Relaxed structures: Zn0.3125Cd0.6875Se/Cd0.4375Mg0.5625S0.4375Se0.5625 on InP(001)

Each layer is strained to the substrate's lattice, and an alloy is one quasirandom cell.

A superlattice of the two layers (Cd24Mg15S10Se38Zn9), relaxed in r2SCAN:
96
Lattice="8.3226 0 0 0 8.3226 0 0 0 35.9269" pbc="T T T"
Cd 4.21 4.124 0.641
Zn 8.287 4.06 0.639
Zn 4.195 0.031 0.717
Zn 8.285 0.082 0.677
Se 2.072 0.01 1.978
Se 1.973 4.146 2.029
Se 6.249 0.102 2.123
Se 6.358 4.042 2.181
Cd 2.074 2.063 3.631
Zn 6.265 2.056 3.637
Cd 2.05 6.256 3.6
Cd 6.264 6.25 3.66
Se 4.269 2.081 5.1
Se 8.225 2.065 5.128
Se 4.128 6.233 5.227
Se 0.026 6.23 5.275
Cd 0.019 0.038 6.809
Cd 4.135 0.041 6.794
Cd 0.021 4.096 6.823
Cd 4.138 4.112 6.808
Se 6.242 0.002 8.373
Se 6.239 4.157 8.399
Se 2.07 0.115 8.471
Se 2.082 4.032 8.498
Zn 2.057 2.058 9.991
Cd 6.276 2.067 9.996
Cd 2.054 6.247 9.975
Cd 6.279 6.254 9.984
Se 4.058 1.982 11.423
Se 0.112 2.092 11.532
Se 4.174 6.336 11.552
Se 8.32 6.232 11.657
Zn 0.018 0.036 12.938
Zn 4.167 0.038 12.92
Zn 0.022 4.127 12.976
Cd 4.173 4.116 12.973
Se 2.1 0.009 14.269
Se 6.245 0.135 14.297
Se 1.984 4.166 14.43
Se 6.365 4.055 14.454
Zn 6.271 2.046 15.877
Cd 6.254 6.309 15.861
Cd 2.084 2.031 15.96
Cd 2.085 6.307 15.953
Se 8.198 1.966 17.406
Se 4.31 2.05 17.392
Se 4.196 6.292 17.536
Se 8.302 6.353 17.527
Mg 4.215 4.129 18.884
Cd 8.269 4.128 18.915
Mg 4.2 0.057 19.03
Mg 8.291 0.035 19.097
S 2.099 0.097 20.357
Se 2.145 4.07 20.383
S 6.227 0.029 20.466
Se 6.172 4.144 20.525
Cd 2.13 6.298 21.809
Mg 2.049 2.01 21.904
Mg 6.264 2.001 21.943
Mg 6.208 6.331 21.862
S 0.008 2.047 23.268
Se 8.29 6.276 23.334
Se 4.14 2.049 23.402
Se 4.207 6.279 23.458
Cd 8.3 4.084 24.817
Cd 0.035 0.079 24.907
Mg 4.171 4.145 24.877
Mg 4.095 0.022 24.962
S 2.113 0.03 26.384
Se 6.191 0.09 26.425
Se 2.109 4.145 26.388
Se 6.201 4.082 26.441
Cd 2.048 6.309 27.906
Cd 6.26 6.259 27.94
Cd 2.111 2.026 27.978
Mg 6.225 2.07 28.032
S 8.279 2 29.364
S 0.005 6.327 29.426
S 4.215 2.051 29.462
Se 4.14 6.281 29.533
Mg 8.317 0.022 30.829
Mg 4.158 4.078 30.838
Cd 8.317 4.149 30.756
Mg 4.165 0.099 30.97
S 2.025 0.09 32.227
S 6.296 0.032 32.254
Se 2.099 4.079 32.342
Se 6.213 4.135 32.359
Cd 2.038 6.334 33.737
Mg 6.275 6.343 33.662
Mg 1.968 1.973 33.798
Mg 6.343 1.982 33.757
Se 4.171 1.932 35.106
Se 4.24 6.378 35.193
S 8.3 2.049 35.253
Se 8.233 6.255 35.314
